Relaxed structures: Im-3m V(110) on P-3m1 La2O3(0001)

13 cells of V(110) on 6 of La2O3(0001), with [1-15] along [11-20]; the film is strained by +2.5% and −4.3% in the plane and +1.6% along its normal. The learned potential PET-MAD placed the film on the substrate, for up to three pairs of terminations. DFT then relaxed up to 6 Å on each side of the interface, with the rest of the substrate held and the rest of the film rigid, and the same atoms of each slab alone.

The interface (La36O54V78), relaxed in r2SCAN+rVV10:
168
Lattice="-7.8482 0 0 1.9621 -10.1951 0 0 0 43.2" pbc="T T F"
O -5.887 -7.933 7.089
O -1.963 -7.933 7.089
O -3.925 -4.535 7.089
O -0.001 -4.535 7.089
O -5.888 -1.136 7.089
O -1.963 -1.136 7.089
La -3.927 -9.068 7.717
La -0.003 -9.068 7.717
La -5.889 -5.67 7.717
La -1.965 -5.67 7.717
La -3.927 -2.271 7.717
La -0.003 -2.271 7.717
O -5.884 -10.188 9.252
O -1.959 -10.188 9.252
O -3.921 -6.79 9.252
O 0.003 -6.79 9.252
O -5.883 -3.392 9.252
O -1.959 -3.392 9.252
La -5.889 -7.932 10.746
La -1.965 -7.932 10.746
La -3.927 -4.533 10.746
La -0.003 -4.533 10.746
La -5.889 -1.135 10.746
La -1.965 -1.135 10.746
O -3.922 -9.061 11.42
O 0.002 -9.061 11.42
O -5.884 -5.663 11.42
O -1.96 -5.663 11.42
O -3.922 -2.265 11.42
O 0.002 -2.265 11.42
O -5.886 -7.929 13.186
O -1.962 -7.929 13.186
O -3.924 -4.531 13.186
O 0 -4.531 13.186
O -5.886 -1.133 13.186
O -1.962 -1.133 13.186
La -3.924 -9.062 13.844
La 0 -9.062 13.844
La -5.886 -5.664 13.844
La -1.962 -5.664 13.844
La -3.924 -2.266 13.844
La 0 -2.266 13.844
O -3.924 -6.797 15.334
O 0 -6.797 15.334
O -5.886 -3.398 15.334
O -1.962 -3.398 15.334
O -3.924 0 15.334
O 0 0 15.334
La -5.886 -7.929 16.825
La -1.962 -7.929 16.825
La -3.924 -4.531 16.825
La 0 -4.531 16.825
La -5.886 -1.133 16.825
La -1.962 -1.133 16.825
O -3.924 -9.062 17.483
O 0 -9.062 17.483
O -5.886 -5.664 17.483
O -1.962 -5.664 17.483
O -3.924 -2.266 17.483
O 0 -2.266 17.483
O -1.971 -7.93 19.223
O -3.933 -4.569 19.245
O -5.882 -7.899 19.271
O 0.004 -4.515 19.307
O -5.892 -1.117 19.27
O -1.942 -1.14 19.283
La -0.008 -9.051 19.933
La -3.919 -9.044 19.915
La -1.965 -5.684 19.907
La -5.894 -5.648 19.95
La -3.927 -2.307 19.919
La 0.022 -2.237 19.961
O -0.127 -6.897 21.438
O -5.742 -3.353 21.376
O -5.884 -10.087 21.47
O -1.942 -10.088 21.52
O -3.834 -6.864 21.503
O -2.106 -3.417 21.473
La -0.067 -4.522 22.843
La -5.831 -7.98 22.871
La -1.945 -7.837 22.927
La -3.944 -4.608 22.896
La -1.993 -1.165 22.883
La -5.806 -1.079 22.87
O -5.986 -5.676 23.314
O 0.085 -2.223 23.256
O -3.753 -9.004 24.159
O -4.166 -2.539 24.177
O -0.362 -9.294 24.281
O -1.922 -5.434 24.292
V 0.117 -2.145 25.241
V -6.151 -5.918 25.297
V -4.851 -9.966 25.613
V -2.01 -9.22 25.568
V 0.826 -8.346 25.625
V -4.149 -7.647 25.628
V -5.443 -3.63 25.594
V -2.696 -2.77 25.6
V -1.158 -6.777 25.684
V -3.353 -5.425 25.718
V -0.645 -4.415 25.713
V -4.732 -1.344 25.722
V -1.813 -0.54 25.71
V -3.474 -9.559 27.745
V -0.575 -8.772 27.75
V -5.581 -7.982 27.709
V -2.698 -7.225 27.74
V 0.166 -6.413 27.692
V -4.847 -5.643 27.705
V -6.919 -4.069 27.678
V -4.078 -3.296 27.737
V -1.208 -2.498 27.708
V -6.191 -1.719 27.698
V -0.426 -0.158 27.731
V -1.955 -4.848 27.781
V -3.314 -0.916 27.774
V -4.144 -7.592 29.831
V -6.263 -6.031 29.816
V -5.506 -3.675 29.843
V 0.248 -2.1 29.822
V -1.886 -0.548 29.841
V -4.918 -9.959 29.858
V -2.033 -9.155 29.858
V 0.851 -8.365 29.859
V -1.284 -6.818 29.901
V -3.406 -5.228 29.889
V -0.507 -4.452 29.855
V -2.627 -2.9 29.884
V -4.74 -1.31 29.877
V -3.469 -9.556 32.004
V -0.602 -8.772 32.004
V -5.582 -7.988 32.004
V -2.715 -7.204 32.004
V 0.153 -6.42 32.004
V -4.827 -5.635 32.004
V -1.96 -4.851 32.004
V -6.94 -4.067 32.004
V -4.073 -3.283 32.004
V -1.205 -2.498 32.004
V -6.186 -1.714 32.004
V -3.318 -0.93 32.004
V -0.451 -0.146 32.004
V -4.908 -9.953 34.157
V -2.04 -9.169 34.157
V 0.828 -8.384 34.157
V -4.153 -7.6 34.157
V -1.285 -6.816 34.157
V -6.266 -6.032 34.157
V -3.398 -5.247 34.157
V -0.531 -4.463 34.157
V -5.511 -3.679 34.157
V -2.644 -2.895 34.157
V 0.224 -2.11 34.157
V -4.757 -1.326 34.157
V -1.889 -0.542 34.157
V -3.477 -9.565 36.16
V -0.61 -8.78 36.16
V -5.59 -7.996 36.16
V -2.723 -7.212 36.16
V 0.145 -6.428 36.16
V -4.836 -5.644 36.16
V -1.968 -4.859 36.16
V -6.949 -4.075 36.16
V -4.081 -3.291 36.16
V -1.214 -2.507 36.16
V -6.194 -1.722 36.16
V -3.327 -0.938 36.16
V -0.459 -0.154 36.16

The strained slab of Im-3m V(110) alone (V78), relaxed in r2SCAN+rVV10:
78
Lattice="-7.8482 0 0 1.9621 -10.1951 0 0 0 24" pbc="T T F"
V -4.906 -9.921 6.784
V -2.038 -9.137 6.784
V 0.829 -8.353 6.784
V -4.151 -7.569 6.784
V -1.284 -6.785 6.784
V -6.264 -6 6.784
V -3.396 -5.216 6.784
V -0.529 -4.432 6.784
V -5.509 -3.648 6.784
V -2.642 -2.863 6.784
V 0.226 -2.079 6.784
V -4.755 -1.295 6.784
V -1.887 -0.511 6.784
V -3.47 -9.525 8.787
V -0.602 -8.741 8.787
V -5.583 -7.956 8.787
V -2.715 -7.172 8.787
V 0.153 -6.388 8.787
V -4.828 -5.604 8.787
V -1.96 -4.819 8.787
V -6.941 -4.035 8.787
V -4.073 -3.251 8.787
V -1.206 -2.467 8.787
V -6.186 -1.682 8.787
V -3.319 -0.898 8.787
V -0.451 -0.114 8.787
V -4.901 -9.913 10.939
V -2.033 -9.129 10.939
V 0.835 -8.345 10.939
V -4.146 -7.561 10.939
V -1.278 -6.776 10.939
V -6.259 -5.992 10.939
V -3.391 -5.208 10.939
V -0.524 -4.424 10.939
V -5.504 -3.639 10.939
V -2.637 -2.855 10.939
V 0.231 -2.071 10.939
V -4.75 -1.287 10.939
V -1.882 -0.502 10.939
V -3.468 -9.522 13.059
V -0.6 -8.738 13.059
V -5.581 -7.953 13.059
V -2.713 -7.169 13.059
V 0.154 -6.385 13.059
V -4.826 -5.601 13.059
V -1.959 -4.816 13.059
V -6.939 -4.032 13.059
V -4.072 -3.248 13.059
V -1.204 -2.464 13.059
V -6.185 -1.679 13.059
V -3.317 -0.895 13.059
V -0.449 -0.111 13.059
V -4.907 -9.918 15.212
V -2.039 -9.134 15.212
V 0.829 -8.35 15.212
V -4.152 -7.565 15.212
V -1.284 -6.781 15.212
V -6.265 -5.997 15.212
V -3.397 -5.213 15.212
V -0.53 -4.428 15.212
V -5.51 -3.644 15.212
V -2.643 -2.86 15.212
V 0.225 -2.076 15.212
V -4.755 -1.291 15.212
V -1.888 -0.507 15.212
V -3.476 -9.53 17.216
V -0.609 -8.746 17.216
V -5.589 -7.961 17.216
V -2.722 -7.177 17.216
V 0.146 -6.393 17.216
V -4.835 -5.609 17.216
V -1.967 -4.824 17.216
V -6.948 -4.04 17.216
V -4.08 -3.256 17.216
V -1.212 -2.472 17.216
V -6.193 -1.688 17.216
V -3.325 -0.903 17.216
V -0.458 -0.119 17.216
